Relaxed crystal structures

Ni3Se4 (C2/m), relaxed in r2SCAN+rVV10:
{"group": "I2/m", "cell": {"a": 6.189, "b": 3.626, "c": 10.409, "beta": 91.27}, "sites": [["Ni", "2a", 0, 0, 0], ["Ni", "4i", 0.9861, 0, 0.2601], ["Se", "4i", 0.3413, 0, 0.3664], ["Se", "4i", 0.338, 0, 0.8799]]}

Ni3Se4 (Fd-3m), relaxed in r2SCAN+rVV10:
{"group": "Fd-3m", "origin": 2, "cell": {"a": 9.899}, "sites": [["Ni", "8a", 0.125, 0.125, 0.125], ["Ni", "16d", 0.5, 0.5, 0.5], ["Se", "32e", 0.258, 0.258, 0.258]]}

NiSe2 (P-3m1), relaxed in r2SCAN+rVV10:
{"group": "P-3m1", "cell": {"a": 3.545, "c": 4.974}, "sites": [["Ni", "1a", 0, 0, 0], ["Se", "2d", "1/3", "2/3", 0.2453]]}

NaNiSe2 (R-3m), relaxed in r2SCAN+rVV10:
{"group": "R-3m", "cell": {"a": 3.63, "c": 20.247}, "sites": [["Ni", "3a", 0, 0, 0], ["Na", "3b", 0, 0, 0.5], ["Se", "6c", 0, 0, 0.2694]]}

NiCr2Se4 (C2/m), relaxed in r2SCAN+rVV10:
{"group": "I2/m", "cell": {"a": 6.198, "b": 3.62, "c": 11.516, "beta": 91.22}, "sites": [["Ni", "2a", 0, 0, 0], ["Cr", "4i", 0.9795, 0, 0.2597], ["Se", "4i", 0.3422, 0, 0.3675], ["Se", "4i", 0.3311, 0, 0.882]]}

LiNiSe2 (P-3m1), relaxed in r2SCAN+rVV10:
{"group": "P-3m1", "cell": {"a": 3.601, "c": 6.037}, "sites": [["Ni", "1a", 0, 0, 0], ["Li", "1b", 0, 0, 0.5], ["Se", "2d", "1/3", "2/3", 0.216]]}

KNiSe2 (R-3m), relaxed in r2SCAN+rVV10:
{"group": "R-3m", "cell": {"a": 3.701, "c": 22.182}, "sites": [["Ni", "3a", 0, 0, 0], ["K", "3b", 0, 0, 0.5], ["Se", "6c", 0, 0, 0.2763]]}

Na3Ni4Se8 (R-3m), relaxed in r2SCAN+rVV10:
{"group": "R-3m", "cell": {"a": 7.156, "c": 20.504}, "sites": [["Ni", "3a", 0, 0, 0], ["Ni", "9e", 0.5, 0, 0], ["Na", "9d", 0.5, 0, 0.5], ["Se", "6c", 0, 0, 0.2679], ["Se", "18h", 0.5017, 0.4983, 0.2715]]}
